Relaxed point defects in Te4Ca2SnSr (R-3m)

Each is one defect in a periodic cell, named by the atoms that it adds and removes. Nearby atoms may have rearranged, and its site needn't be the most stable one. Unless it was free, the lattice is the bulk crystal's, which may come from another functional.

Te in place of one Sr atom (Ca28Sn14Sr13Te57, charge -1, atomic moments summing to 0.6 μB), relaxed in r2SCAN+rVV10:
112
Lattice="-2.2738 -11.8149 0 -11.3689 -3.9383 0 -2.2738 -1.3128 -29.7326" pbc="T T T"
Sn -9.131 -7.894 -27.964
Sn -6.83 -3.913 -27.952
Sn -13.645 -15.759 -27.93
Sn -11.399 -11.817 -27.936
Sn -6.801 -11.844 -27.94
Sn -13.657 -7.876 -27.91
Sn -4.54 -7.893 -27.949
Te -9.079 -10.538 -26.152
Te -6.878 -6.569 -26.171
Te -11.405 -14.425 -26.132
Te -13.66 -10.494 -26.105
Te -4.551 -10.497 -26.118
Te -11.385 -6.553 -26.114
Te -4.57 -2.62 -26.114
Ca -11.247 -9.233 -24.322
Ca -6.828 -9.138 -24.298
Ca -4.678 -5.3 -24.289
Ca -9.138 -13.175 -24.233
Ca -13.658 -13.111 -24.247
Ca -9.087 -5.239 -24.244
Ca -2.301 -1.295 -24.214
Te -13.633 -8.046 -22.752
Te -6.917 -11.728 -22.602
Te -13.615 -15.724 -22.489
Te -11.405 -11.794 -22.466
Te -9.092 -7.878 -22.459
Te -4.567 -7.917 -22.456
Te -6.822 -3.949 -22.502
Te -3.211 -2.267 -20.585
Sr -11.273 -14.423 -20.472
Sr -9.097 -10.551 -20.452
Sr -4.597 -10.642 -20.484
Sr -13.718 -10.446 -20.453
Sr -11.36 -6.53 -20.494
Sr -6.777 -6.502 -20.46
Te -13.655 -13.14 -18.52
Te -6.836 -9.196 -18.487
Te -11.401 -9.147 -18.489
Te -9.099 -5.24 -18.474
Te -9.102 -13.108 -18.436
Te -4.56 -5.292 -18.406
Te -2.28 -1.216 -18.079
Ca -11.377 -11.814 -16.712
Ca -9.102 -7.863 -16.69
Ca -4.559 -7.89 -16.696
Ca -6.781 -3.911 -16.719
Ca -13.519 -15.667 -16.618
Ca -6.969 -11.77 -16.615
Ca -2.334 -4.004 -16.641
Te -11.374 -6.557 -14.853
Te -11.335 -14.415 -14.804
Te -9.151 -10.46 -14.805
Te -4.558 -10.498 -14.842
Te -6.84 -6.561 -14.847
Te -2.282 -6.589 -14.824
Te -4.577 -2.621 -14.798
Ca -2.281 -1.308 -13.059
Ca -13.653 -13.13 -13.035
Ca -9.098 -13.111 -13.014
Ca -11.402 -9.171 -13.032
Ca -6.831 -9.172 -13.05
Ca -9.101 -5.259 -13.048
Ca -4.57 -5.255 -13.049
Te -13.653 -15.758 -11.237
Te -11.382 -11.81 -11.223
Te -6.821 -11.803 -11.233
Te -9.108 -7.877 -11.229
Te -4.562 -7.877 -11.232
Te -6.837 -3.942 -11.228
Te -2.293 -3.933 -11.232
Sr -11.38 -14.444 -9.255
Sr -9.102 -10.503 -9.254
Sr -4.553 -10.505 -9.253
Sr -11.379 -6.567 -9.254
Sr -6.834 -6.566 -9.252
Sr -2.286 -6.565 -9.253
Sr -4.561 -2.624 -9.256
Te -9.103 -13.134 -7.264
Te -11.374 -9.197 -7.264
Te -6.826 -9.197 -7.266
Te -2.282 -9.197 -7.265
Te -9.105 -5.255 -7.263
Te -4.555 -5.256 -7.266
Te -2.284 -1.322 -7.265
Ca -13.651 -15.766 -5.468
Ca -11.373 -11.826 -5.469
Ca -6.826 -11.827 -5.467
Ca -9.098 -7.888 -5.467
Ca -4.551 -7.887 -5.469
Ca -2.279 -3.952 -5.468
Ca -6.826 -3.95 -5.469
Te -11.369 -14.461 -3.664
Te -9.099 -10.52 -3.657
Te -4.554 -10.52 -3.656
Te -11.375 -6.584 -3.657
Te -6.821 -6.582 -3.656
Te -2.277 -6.586 -3.657
Te -4.55 -2.646 -3.658
Sn -9.102 -13.148 -1.803
Sn -11.392 -9.205 -1.802
Sn -6.835 -9.197 -1.802
Sn -2.289 -9.214 -1.801
Sn -9.104 -5.269 -1.804
Sn -4.555 -5.267 -1.788
Sn -2.288 -1.328 -1.794
Te -11.38 -11.83 -0.025
Te -6.833 -11.813 -0.018
Te -9.127 -7.889 -0.025
Te -4.55 -7.889 -0.015
Te -11.372 -3.96 -0.023
Te -6.834 -3.949 -0.018
Te -2.288 -3.945 -0.014

Te in place of one Ca atom (Ca27Sn14Sr14Te57, charge +2), relaxed in r2SCAN+rVV10:
112
Lattice="-2.2738 -11.8149 0 -11.3689 -3.9383 0 -2.2738 -1.3128 -29.7326" pbc="T T T"
Te -13.652 -13.118 -29.724
Te -9.095 -13.139 -29.717
Te -11.356 -9.18 -29.712
Te -6.836 -9.165 -29.704
Te -13.632 -5.258 -29.726
Te -4.562 -5.308 -29.679
Te -9.063 -5.237 -29.681
Sn -13.61 -15.696 -27.991
Sn -6.868 -11.805 -28
Sn -13.639 -7.924 -27.989
Sn -9.022 -7.927 -27.97
Sn -4.53 -7.802 -27.959
Sn -6.904 -3.952 -27.964
Sn -11.365 -11.807 -27.903
Te -11.38 -14.426 -26.099
Te -4.562 -10.574 -26.063
Te -13.65 -10.49 -26.102
Te -9.099 -10.495 -26.103
Te -11.436 -6.52 -26.071
Te -6.822 -6.55 -26.101
Te -4.485 -2.581 -26.061
Te -2.265 -1.308 -24.517
Ca -13.638 -13.11 -24.238
Ca -9.119 -13.115 -24.236
Ca -11.37 -9.201 -24.238
Ca -6.847 -9.168 -24.235
Ca -4.556 -5.272 -24.232
Ca -9.077 -5.241 -24.236
Te -13.693 -15.779 -22.536
Te -11.377 -11.814 -22.469
Te -6.778 -11.838 -22.539
Te -9.103 -7.874 -22.475
Te -4.551 -7.876 -22.478
Te -13.646 -7.822 -22.533
Te -6.822 -3.932 -22.479
Sr -11.365 -14.443 -20.45
Sr -13.649 -10.505 -20.45
Sr -9.096 -10.499 -20.452
Sr -4.553 -10.504 -20.455
Sr -11.373 -6.564 -20.451
Sr -6.823 -6.564 -20.452
Sr -4.547 -2.623 -20.454
Te -13.645 -13.132 -18.498
Te -9.092 -13.128 -18.496
Te -11.372 -9.191 -18.493
Te -6.821 -9.193 -18.489
Te -9.1 -5.248 -18.489
Te -4.543 -5.25 -18.492
Te -2.275 -1.315 -18.486
Ca -13.644 -15.755 -16.665
Ca -11.369 -11.817 -16.669
Ca -6.82 -11.817 -16.665
Ca -9.096 -7.877 -16.667
Ca -4.548 -7.88 -16.667
Ca -6.819 -3.939 -16.667
Ca -2.275 -3.94 -16.664
Te -11.37 -14.442 -14.871
Te -13.642 -10.508 -14.871
Te -9.096 -10.504 -14.872
Te -4.547 -10.504 -14.869
Te -11.368 -6.566 -14.872
Te -6.822 -6.566 -14.871
Te -4.548 -2.626 -14.868
Ca -13.641 -13.13 -13.058
Ca -9.096 -13.13 -13.059
Ca -11.369 -9.191 -13.061
Ca -6.82 -9.194 -13.059
Ca -9.095 -5.254 -13.059
Ca -4.546 -5.254 -13.06
Ca -2.273 -1.316 -13.059
Te -13.642 -15.757 -11.245
Te -11.367 -11.816 -11.247
Te -6.82 -11.821 -11.246
Te -9.095 -7.882 -11.247
Te -4.545 -7.88 -11.244
Te -6.819 -3.944 -11.247
Te -2.271 -3.942 -11.244
Sr -11.367 -14.444 -9.276
Sr -9.092 -10.508 -9.273
Sr -4.546 -10.509 -9.274
Sr -11.365 -6.569 -9.274
Sr -6.819 -6.567 -9.274
Sr -2.27 -6.57 -9.273
Sr -4.546 -2.631 -9.274
Te -9.094 -13.137 -7.242
Te -11.362 -9.197 -7.242
Te -6.815 -9.197 -7.245
Te -2.274 -9.199 -7.24
Te -9.09 -5.253 -7.245
Te -4.539 -5.258 -7.241
Te -2.267 -1.324 -7.241
Ca -13.632 -15.761 -5.495
Ca -11.368 -11.826 -5.495
Ca -6.814 -11.828 -5.501
Ca -9.083 -7.882 -5.499
Ca -4.542 -7.881 -5.496
Ca -6.812 -3.948 -5.493
Ca -2.264 -3.95 -5.49
Te -11.353 -14.454 -3.6
Te -9.088 -10.52 -3.612
Te -4.545 -10.523 -3.599
Te -11.343 -6.572 -3.604
Te -6.802 -6.581 -3.61
Te -2.272 -6.578 -3.594
Te -4.535 -2.64 -3.604
Sn -4.554 -5.254 -1.858
Sn -9.097 -13.124 -1.829
Sn -11.358 -9.207 -1.824
Sn -6.839 -9.198 -1.828
Sn -2.234 -9.22 -1.811
Sn -9.138 -5.289 -1.802
Sn -2.274 -1.261 -1.828

Te in place of one Ca atom (Ca27Sn14Sr14Te57, charge -2), loosely relaxed in r2SCAN+rVV10:
112
Lattice="-2.2738 -11.8149 0 -11.3689 -3.9383 0 -2.2738 -1.3128 -29.7326" pbc="T T T"
Sn -8.986 -7.91 -28.203
Sn -11.385 -11.78 -27.914
Sn -6.882 -11.795 -27.913
Sn -4.543 -7.709 -27.885
Sn -6.938 -3.941 -27.909
Sn -13.909 -15.653 -27.756
Sn -13.802 -7.59 -27.741
Te -4.658 -10.137 -26.217
Te -4.881 -2.718 -26.194
Te -11.444 -14.435 -26.053
Te -9.088 -10.565 -26.076
Te -6.789 -6.512 -26.089
Te -13.642 -10.478 -26.046
Te -10.641 -7.049 -25.884
Te -12.931 -5.58 -25.671
Ca -13.696 -13.167 -24.214
Ca -9.104 -13.114 -24.196
Ca -6.882 -9.192 -24.208
Ca -4.515 -5.226 -24.225
Ca -11.402 -9.35 -24.074
Ca -9.022 -5.169 -24.11
Te -6.843 -11.809 -22.451
Te -13.591 -15.733 -22.39
Te -11.385 -11.904 -22.363
Te -13.633 -7.948 -22.402
Te -4.574 -7.877 -22.431
Te -6.764 -3.934 -22.379
Te -9.064 -7.891 -22.334
Sr -4.549 -10.549 -20.526
Sr -11.402 -6.557 -20.505
Sr -4.479 -2.595 -20.505
Sr -11.359 -14.49 -20.399
Sr -13.661 -10.527 -20.434
Sr -9.074 -10.532 -20.438
Sr -6.805 -6.575 -20.42
Te -13.655 -13.152 -18.426
Te -9.071 -13.148 -18.421
Te -11.37 -9.198 -18.437
Te -6.797 -9.206 -18.429
Te -9.096 -5.291 -18.415
Te -4.548 -5.243 -18.431
Te -2.264 -1.314 -18.427
Ca -13.639 -15.766 -16.662
Ca -11.369 -11.824 -16.674
Ca -6.809 -11.822 -16.663
Ca -9.092 -7.905 -16.667
Ca -4.545 -7.881 -16.666
Ca -6.819 -3.951 -16.662
Ca -2.271 -3.945 -16.671
Te -11.368 -14.45 -14.839
Te -9.093 -10.517 -14.84
Te -4.544 -10.505 -14.836
Te -11.367 -6.574 -14.841
Te -6.823 -6.572 -14.838
Te -2.275 -6.57 -14.84
Te -4.543 -2.632 -14.84
Ca -13.641 -13.13 -13.045
Ca -9.096 -13.133 -13.047
Ca -11.369 -9.195 -13.05
Ca -6.822 -9.196 -13.046
Ca -9.099 -5.257 -13.045
Ca -4.549 -5.257 -13.046
Ca -2.273 -1.316 -13.045
Te -11.369 -11.816 -11.256
Te -6.825 -11.816 -11.252
Te -9.099 -7.88 -11.255
Te -6.825 -3.94 -11.255
Te -2.275 -3.941 -11.255
Te -13.645 -15.753 -11.25
Te -4.55 -7.881 -11.25
Sr -11.37 -14.44 -9.254
Sr -9.099 -10.503 -9.256
Sr -4.552 -10.502 -9.25
Sr -11.375 -6.564 -9.256
Sr -6.829 -6.567 -9.257
Sr -2.276 -6.568 -9.258
Sr -4.553 -2.625 -9.26
Te -9.094 -13.125 -7.292
Te -11.375 -9.19 -7.298
Te -6.83 -9.191 -7.291
Te -2.274 -9.189 -7.296
Te -9.104 -5.255 -7.297
Te -4.554 -5.249 -7.302
Te -2.285 -1.315 -7.296
Ca -13.652 -15.756 -5.47
Ca -11.369 -11.814 -5.474
Ca -6.819 -11.806 -5.458
Ca -9.106 -7.881 -5.458
Ca -4.548 -7.863 -5.467
Ca -6.826 -3.947 -5.478
Ca -2.291 -3.941 -5.472
Te -11.356 -14.448 -3.71
Te -9.111 -10.526 -3.67
Te -4.534 -10.47 -3.729
Te -11.409 -6.579 -3.715
Te -6.838 -6.563 -3.699
Te -2.257 -6.561 -3.702
Te -4.579 -2.626 -3.697
Sn -9.142 -13.083 -1.792
Sn -11.42 -9.171 -1.763
Sn -6.847 -9.165 -1.786
Sn -2.255 -9.177 -1.849
Sn -9.104 -5.265 -1.811
Sn -4.562 -5.165 -1.776
Sn -2.281 -1.301 -1.821
Te -2.32 -11.786 -0.069
Te -4.476 -7.918 -0.096
Te -6.926 -4.002 -0.079
Te -2.335 -3.8 -0.073
Te -11.397 -11.759 -0.027
Te -6.852 -11.775 -0.022
Te -9.106 -7.87 -0.016

Te in place of one Ca atom (Ca27Sn14Sr14Te57, charge -4), loosely relaxed in r2SCAN+rVV10:
112
Lattice="-2.2738 -11.8149 0 -11.3689 -3.9383 0 -2.2738 -1.3128 -29.7326" pbc="T T T"
Sn -4.46 -7.579 -28.056
Sn -11.371 -11.807 -27.992
Sn -8.918 -8.024 -28
Sn -7.055 -4.01 -28.019
Sn -14 -15.846 -27.381
Sn -6.507 -12.027 -27.372
Sn -13.606 -7.451 -27.395
Te -4.55 -9.77 -26.226
Te -5.144 -2.971 -26.183
Te -10.815 -6.954 -26.149
Te -6.854 -6.549 -26.098
Te -11.475 -14.434 -26.019
Te -9.039 -10.596 -26.01
Te -13.602 -10.412 -26.034
Te -2.283 -1.275 -25.471
Ca -9.132 -13.153 -24.207
Ca -13.644 -13.089 -24.216
Ca -11.337 -9.256 -24.198
Ca -6.857 -9.199 -24.237
Ca -4.548 -5.303 -24.243
Ca -9.097 -5.232 -24.241
Te -13.598 -15.723 -22.401
Te -11.368 -11.839 -22.353
Te -6.875 -11.807 -22.4
Te -13.637 -7.965 -22.414
Te -9.076 -7.872 -22.376
Te -4.574 -7.89 -22.376
Te -6.814 -3.981 -22.38
Sr -11.413 -6.553 -20.553
Sr -4.5 -2.624 -20.553
Sr -4.55 -10.571 -20.54
Sr -13.652 -10.522 -20.453
Sr -9.087 -10.507 -20.455
Sr -11.356 -14.472 -20.448
Sr -6.821 -6.581 -20.442
Te -13.65 -13.156 -18.43
Te -9.07 -13.147 -18.43
Te -11.37 -9.19 -18.432
Te -6.8 -9.21 -18.427
Te -9.101 -5.287 -18.426
Te -4.551 -5.251 -18.432
Te -2.272 -1.337 -18.433
Ca -13.641 -15.775 -16.685
Ca -11.363 -11.83 -16.696
Ca -6.81 -11.83 -16.683
Ca -9.089 -7.9 -16.682
Ca -4.542 -7.886 -16.683
Ca -6.821 -3.951 -16.685
Ca -2.274 -3.951 -16.684
Te -11.366 -14.455 -14.855
Te -13.636 -10.513 -14.855
Te -9.091 -10.517 -14.854
Te -4.541 -10.511 -14.851
Te -11.366 -6.576 -14.852
Te -4.543 -2.635 -14.851
Te -6.821 -6.572 -14.85
Ca -13.636 -13.135 -13.051
Ca -9.092 -13.135 -13.054
Ca -11.365 -9.197 -13.053
Ca -6.819 -9.197 -13.052
Ca -4.544 -5.257 -13.051
Ca -9.096 -5.257 -13.049
Ca -2.269 -1.318 -13.048
Te -13.64 -15.756 -11.272
Te -11.362 -11.82 -11.279
Te -6.819 -11.812 -11.277
Te -9.097 -7.879 -11.277
Te -4.545 -7.88 -11.277
Te -6.823 -3.94 -11.278
Te -2.269 -3.94 -11.276
Sr -6.824 -6.565 -9.253
Sr -2.265 -6.565 -9.256
Sr -4.548 -2.618 -9.256
Sr -11.362 -14.443 -9.243
Sr -9.096 -10.502 -9.246
Sr -4.544 -10.497 -9.242
Sr -11.371 -6.566 -9.239
Te -4.543 -5.242 -7.351
Te -13.627 -13.119 -7.34
Te -9.086 -13.124 -7.329
Te -11.373 -9.197 -7.324
Te -6.827 -9.186 -7.334
Te -9.093 -5.262 -7.333
Te -2.284 -1.306 -7.335
Ca -13.641 -15.752 -5.466
Ca -4.529 -7.847 -5.468
Ca -6.804 -3.958 -5.453
Ca -2.301 -3.935 -5.455
Ca -11.343 -11.83 -5.437
Ca -6.818 -11.787 -5.439
Ca -9.112 -7.886 -5.434
Te -11.343 -14.498 -3.761
Te -4.52 -10.439 -3.784
Te -11.432 -6.565 -3.775
Te -6.821 -6.604 -3.752
Te -2.233 -6.563 -3.751
Te -9.09 -10.507 -3.678
Te -4.565 -2.589 -3.749
Sn -2.258 -9.179 -1.82
Sn -9.135 -5.258 -1.8
Sn -2.266 -1.255 -1.796
Sn -9.051 -13.166 -1.711
Sn -11.367 -9.188 -1.729
Sn -6.809 -9.138 -1.736
Sn -4.536 -5.254 -1.724
Te -13.635 -15.742 -0.062
Te -4.353 -7.88 -0.114
Te -6.956 -4.095 -0.112
Te -2.36 -3.71 -0.127
Te -11.356 -11.76 -0.01
Te -6.873 -11.812 -0.013
Te -9.091 -7.907 -0.014

Te in place of one Ca atom (Ca27Sn14Sr14Te57, charge +1, atomic moments summing to 0.6 μB), relaxed in r2SCAN+rVV10:
112
Lattice="-2.2738 -11.8149 0 -11.3689 -3.9383 0 -2.2738 -1.3128 -29.7326" pbc="T T T"
Te -11.392 -9.195 -29.72
Te -6.856 -9.183 -29.709
Te -4.578 -5.324 -29.704
Sn -13.606 -15.709 -28.002
Sn -6.885 -11.864 -27.977
Sn -13.701 -7.914 -27.967
Sn -9.023 -7.907 -27.987
Sn -4.532 -7.802 -27.971
Sn -11.365 -11.806 -27.908
Sn -6.857 -3.935 -27.903
Te -4.702 -2.7 -26.202
Te -11.398 -14.44 -26.1
Te -4.553 -10.594 -26.058
Te -13.66 -10.505 -26.095
Te -9.111 -10.494 -26.104
Te -6.853 -6.556 -26.098
Te -11.449 -6.503 -26.061
Te -2.216 -1.275 -24.532
Ca -9.105 -13.124 -24.252
Ca -13.62 -13.132 -24.198
Ca -11.372 -9.189 -24.241
Ca -6.839 -9.176 -24.242
Ca -4.558 -5.253 -24.25
Ca -9.09 -5.213 -24.198
Te -11.344 -11.791 -22.46
Te -6.766 -11.831 -22.537
Te -9.091 -7.869 -22.469
Te -4.546 -7.867 -22.472
Te -13.631 -7.809 -22.53
Te -6.796 -3.924 -22.459
Te -13.522 -15.68 -22.368
Sr -13.631 -10.487 -20.467
Sr -9.064 -10.489 -20.463
Sr -4.513 -10.502 -20.466
Sr -6.81 -6.553 -20.454
Sr -11.35 -6.53 -20.464
Sr -4.517 -2.608 -20.466
Sr -11.301 -14.401 -20.4
Te -13.628 -13.103 -18.469
Te -9.043 -13.099 -18.458
Te -11.348 -9.178 -18.495
Te -6.8 -9.183 -18.484
Te -9.07 -5.245 -18.463
Te -4.528 -5.238 -18.485
Te -2.255 -1.305 -18.471
Ca -13.627 -15.745 -16.672
Ca -11.356 -11.802 -16.67
Ca -6.793 -11.8 -16.66
Ca -9.08 -7.873 -16.673
Ca -4.535 -7.869 -16.67
Ca -6.8 -3.934 -16.665
Ca -2.257 -3.934 -16.674
Te -11.359 -14.437 -14.864
Te -13.632 -10.497 -14.862
Te -9.087 -10.499 -14.862
Te -4.534 -10.497 -14.857
Te -11.358 -6.563 -14.865
Te -6.811 -6.563 -14.86
Te -4.532 -2.622 -14.862
Ca -13.633 -13.127 -13.056
Ca -9.089 -13.13 -13.057
Ca -11.364 -9.188 -13.057
Ca -6.816 -9.193 -13.055
Ca -9.091 -5.254 -13.058
Ca -4.542 -5.253 -13.056
Ca -2.266 -1.316 -13.055
Te -13.64 -15.758 -11.251
Te -11.365 -11.818 -11.252
Te -9.094 -7.883 -11.251
Te -6.821 -3.944 -11.252
Te -6.82 -11.822 -11.25
Te -4.546 -7.883 -11.25
Te -2.272 -3.943 -11.249
Sr -11.371 -14.448 -9.274
Sr -9.096 -10.51 -9.272
Sr -4.549 -10.513 -9.272
Sr -11.369 -6.573 -9.272
Sr -6.824 -6.572 -9.273
Sr -2.274 -6.573 -9.273
Sr -4.551 -2.634 -9.272
Te -9.104 -13.139 -7.259
Te -11.372 -9.204 -7.258
Te -6.824 -9.203 -7.26
Te -2.282 -9.205 -7.257
Te -9.1 -5.26 -7.26
Te -4.554 -5.263 -7.262
Te -2.278 -1.33 -7.257
Ca -13.651 -15.774 -5.487
Ca -11.382 -11.831 -5.483
Ca -6.827 -11.836 -5.491
Ca -9.102 -7.892 -5.488
Ca -4.554 -7.889 -5.491
Ca -6.828 -3.953 -5.487
Ca -2.282 -3.963 -5.482
Te -11.389 -14.462 -3.628
Te -9.102 -10.533 -3.629
Te -4.562 -10.534 -3.618
Te -11.391 -6.595 -3.635
Te -6.827 -6.592 -3.638
Te -2.302 -6.598 -3.613
Te -4.56 -2.654 -3.628
Sn -4.581 -5.272 -1.851
Sn -9.104 -13.149 -1.826
Sn -11.359 -9.185 -1.827
Sn -6.857 -9.204 -1.807
Sn -2.247 -9.221 -1.814
Sn -9.106 -5.275 -1.767
Sn -2.269 -1.274 -1.836
Te -11.392 -11.811 -0.002
Te -6.847 -11.833 -0.005
Te -6.873 -3.976 -0.011
Te -0.021 -0.021 -0.002

Te in place of one Ca atom (Ca27Sn14Sr14Te57, charge -1, atomic moments summing to 0.6 μB), relaxed in r2SCAN+rVV10:
112
Lattice="-2.2738 -11.8149 0 -11.3689 -3.9383 0 -2.2738 -1.3128 -29.7326" pbc="T T T"
Sn -8.993 -7.904 -28.133
Sn -13.894 -15.658 -27.853
Sn -11.394 -11.778 -27.89
Sn -6.876 -11.786 -27.92
Sn -13.807 -7.685 -27.884
Sn -4.558 -7.714 -27.881
Sn -6.966 -3.913 -27.903
Te -4.622 -10.169 -26.224
Te -4.851 -2.734 -26.195
Te -11.44 -14.428 -26.077
Te -13.646 -10.465 -26.075
Te -9.092 -10.525 -26.092
Te -6.812 -6.511 -26.102
Te -10.737 -6.957 -25.887
Te -13.109 -5.582 -25.704
Ca -13.673 -13.159 -24.195
Ca -9.093 -13.109 -24.192
Ca -6.868 -9.2 -24.188
Ca -4.508 -5.232 -24.2
Ca -11.395 -9.318 -24.063
Ca -9.019 -5.167 -24.086
Te -6.835 -11.814 -22.463
Te -13.605 -15.746 -22.419
Te -11.374 -11.895 -22.382
Te -13.632 -7.942 -22.406
Te -9.059 -7.887 -22.352
Te -4.564 -7.88 -22.438
Te -6.759 -3.931 -22.386
Sr -4.547 -10.553 -20.52
Sr -11.397 -6.56 -20.501
Sr -4.478 -2.595 -20.497
Sr -11.364 -14.487 -20.408
Sr -13.651 -10.525 -20.431
Sr -9.067 -10.533 -20.437
Sr -6.8 -6.576 -20.415
Te -13.653 -13.154 -18.435
Te -9.069 -13.15 -18.432
Te -11.365 -9.198 -18.442
Te -6.794 -9.208 -18.435
Te -9.095 -5.29 -18.427
Te -4.543 -5.244 -18.436
Te -2.259 -1.315 -18.433
Ca -13.635 -15.768 -16.661
Ca -11.365 -11.827 -16.677
Ca -6.809 -11.825 -16.664
Ca -9.089 -7.904 -16.667
Ca -4.542 -7.884 -16.666
Ca -6.818 -3.951 -16.664
Ca -2.267 -3.946 -16.668
Te -11.365 -14.45 -14.841
Te -13.639 -10.511 -14.843
Te -9.092 -10.518 -14.843
Te -4.542 -10.509 -14.839
Te -11.363 -6.575 -14.843
Te -6.822 -6.574 -14.842
Te -4.543 -2.633 -14.842
Ca -11.368 -9.197 -13.052
Ca -6.82 -9.199 -13.05
Ca -4.547 -5.258 -13.051
Ca -13.64 -13.133 -13.049
Ca -9.094 -13.136 -13.049
Ca -9.097 -5.259 -13.048
Ca -2.271 -1.318 -13.05
Te -13.644 -15.754 -11.244
Te -11.367 -11.819 -11.25
Te -6.821 -11.821 -11.247
Te -9.097 -7.883 -11.249
Te -4.549 -7.882 -11.247
Te -6.824 -3.945 -11.248
Te -2.273 -3.942 -11.249
Sr -11.368 -14.443 -9.259
Sr -9.095 -10.505 -9.26
Sr -4.551 -10.503 -9.256
Sr -11.372 -6.565 -9.26
Sr -6.826 -6.569 -9.26
Sr -2.271 -6.567 -9.263
Sr -4.55 -2.628 -9.263
Te -9.092 -13.129 -7.279
Te -11.366 -9.189 -7.284
Te -6.825 -9.192 -7.274
Te -2.272 -9.189 -7.284
Te -9.1 -5.256 -7.278
Te -4.548 -5.253 -7.288
Te -2.28 -1.313 -7.279
Ca -13.644 -15.75 -5.475
Ca -11.364 -11.811 -5.48
Ca -6.825 -11.815 -5.465
Ca -9.1 -7.881 -5.464
Ca -4.543 -7.873 -5.478
Ca -6.821 -3.949 -5.485
Ca -2.277 -3.939 -5.48
Te -11.346 -14.443 -3.685
Te -4.544 -10.494 -3.693
Te -11.391 -6.565 -3.672
Te -6.815 -6.572 -3.672
Te -2.261 -6.562 -3.685
Te -4.565 -2.648 -3.669
Te -9.103 -10.517 -3.65
Sn -2.261 -9.163 -1.852
Sn -9.146 -13.073 -1.785
Sn -6.853 -9.162 -1.761
Sn -11.42 -9.141 -1.787
Sn -9.108 -5.244 -1.804
Sn -4.596 -5.199 -1.799
Sn -2.322 -1.28 -1.83
Te -2.317 -11.79 -0.094
Te -4.483 -7.911 -0.068
Te -11.405 -11.777 -0.008
Te -6.85 -11.778 -0.013
Te -9.117 -7.855 -0.002
Te -6.899 -3.977 -0.048
Te -2.319 -3.835 -0.047

Te in place of one Ca atom (Ca27Sn14Sr14Te57, charge -3, atomic moments summing to 0.6 μB), relaxed in r2SCAN+rVV10:
112
Lattice="-2.2738 -11.8149 0 -11.3689 -3.9383 0 -2.2738 -1.3128 -29.7326" pbc="T T T"
Te -9.112 -13.115 -29.729
Sn -11.349 -11.794 -27.978
Sn -8.903 -8.014 -28.049
Sn -4.484 -7.592 -27.997
Sn -7.023 -3.986 -27.978
Sn -13.926 -15.738 -27.561
Sn -13.623 -7.551 -27.559
Sn -6.507 -12.044 -27.45
Te -4.571 -9.842 -26.207
Te -10.849 -6.963 -26.166
Te -5.069 -2.924 -26.164
Te -9.033 -10.588 -26.051
Te -13.624 -10.427 -26.051
Te -6.864 -6.539 -26.103
Te -11.469 -14.434 -26.038
Te -2.051 -1.323 -25.577
Ca -13.654 -13.107 -24.199
Ca -9.128 -13.14 -24.198
Ca -11.357 -9.264 -24.182
Ca -6.87 -9.188 -24.217
Ca -4.543 -5.29 -24.215
Ca -9.119 -5.225 -24.22
Te -13.604 -15.719 -22.403
Te -11.374 -11.844 -22.377
Te -6.859 -11.807 -22.44
Te -13.638 -7.948 -22.425
Te -9.089 -7.866 -22.388
Te -4.578 -7.885 -22.389
Te -6.823 -3.971 -22.396
Sr -4.503 -2.613 -20.55
Sr -4.556 -10.563 -20.534
Sr -13.652 -10.513 -20.451
Sr -9.081 -10.51 -20.463
Sr -11.415 -6.547 -20.539
Sr -11.363 -14.467 -20.443
Sr -6.827 -6.572 -20.44
Te -13.655 -13.151 -18.441
Te -9.071 -13.143 -18.443
Te -11.367 -9.186 -18.444
Te -6.806 -9.203 -18.44
Te -9.107 -5.279 -18.435
Te -4.555 -5.244 -18.446
Te -2.276 -1.326 -18.444
Ca -13.644 -15.768 -16.684
Ca -11.366 -11.825 -16.697
Ca -6.813 -11.825 -16.683
Ca -9.092 -7.894 -16.682
Ca -4.544 -7.881 -16.685
Ca -6.823 -3.947 -16.685
Ca -2.276 -3.946 -16.685
Te -11.37 -14.45 -14.854
Te -13.64 -10.51 -14.855
Te -9.092 -10.515 -14.854
Te -4.543 -10.508 -14.851
Te -11.368 -6.573 -14.852
Te -6.822 -6.571 -14.851
Te -4.547 -2.632 -14.85
Ca -9.096 -13.134 -13.05
Ca -11.368 -9.196 -13.052
Ca -13.639 -13.133 -13.049
Ca -6.82 -9.197 -13.05
Ca -9.098 -5.257 -13.048
Ca -4.546 -5.258 -13.049
Ca -2.273 -1.318 -13.047
Te -13.644 -15.756 -11.26
Te -11.367 -11.82 -11.264
Te -6.824 -11.817 -11.263
Te -9.099 -7.88 -11.266
Te -4.548 -7.883 -11.262
Te -6.824 -3.941 -11.265
Te -2.273 -3.942 -11.263
Sr -6.83 -6.569 -9.254
Sr -2.271 -6.569 -9.253
Sr -4.552 -2.622 -9.255
Sr -11.367 -14.445 -9.245
Sr -9.099 -10.504 -9.248
Sr -4.549 -10.504 -9.244
Sr -11.373 -6.568 -9.244
Te -9.092 -13.126 -7.302
Te -11.375 -9.198 -7.304
Te -6.828 -9.192 -7.305
Te -2.269 -9.188 -7.313
Te -9.099 -5.262 -7.308
Te -4.554 -5.248 -7.323
Te -2.287 -1.313 -7.309
Ca -13.648 -15.757 -5.458
Ca -4.539 -7.857 -5.462
Ca -6.82 -3.952 -5.454
Ca -2.3 -3.944 -5.454
Ca -11.358 -11.827 -5.444
Ca -6.82 -11.801 -5.438
Ca -9.108 -7.892 -5.441
Te -11.356 -14.477 -3.722
Te -9.101 -10.515 -3.656
Te -4.529 -10.451 -3.739
Te -11.418 -6.583 -3.741
Te -6.834 -6.591 -3.712
Te -2.248 -6.57 -3.715
Te -4.576 -2.606 -3.713
Sn -2.24 -9.187 -1.813
Sn -9.103 -5.262 -1.808
Sn -2.251 -1.276 -1.814
Sn -9.038 -13.13 -1.717
Sn -11.379 -9.19 -1.742
Sn -6.813 -9.16 -1.744
Sn -4.54 -5.238 -1.726
Te -2.285 -11.8 -0.078
Te -4.401 -7.904 -0.076
Te -6.941 -4.077 -0.093
Te -2.332 -3.736 -0.091
Te -11.382 -11.764 -0.003
Te -9.09 -7.9 -0.015
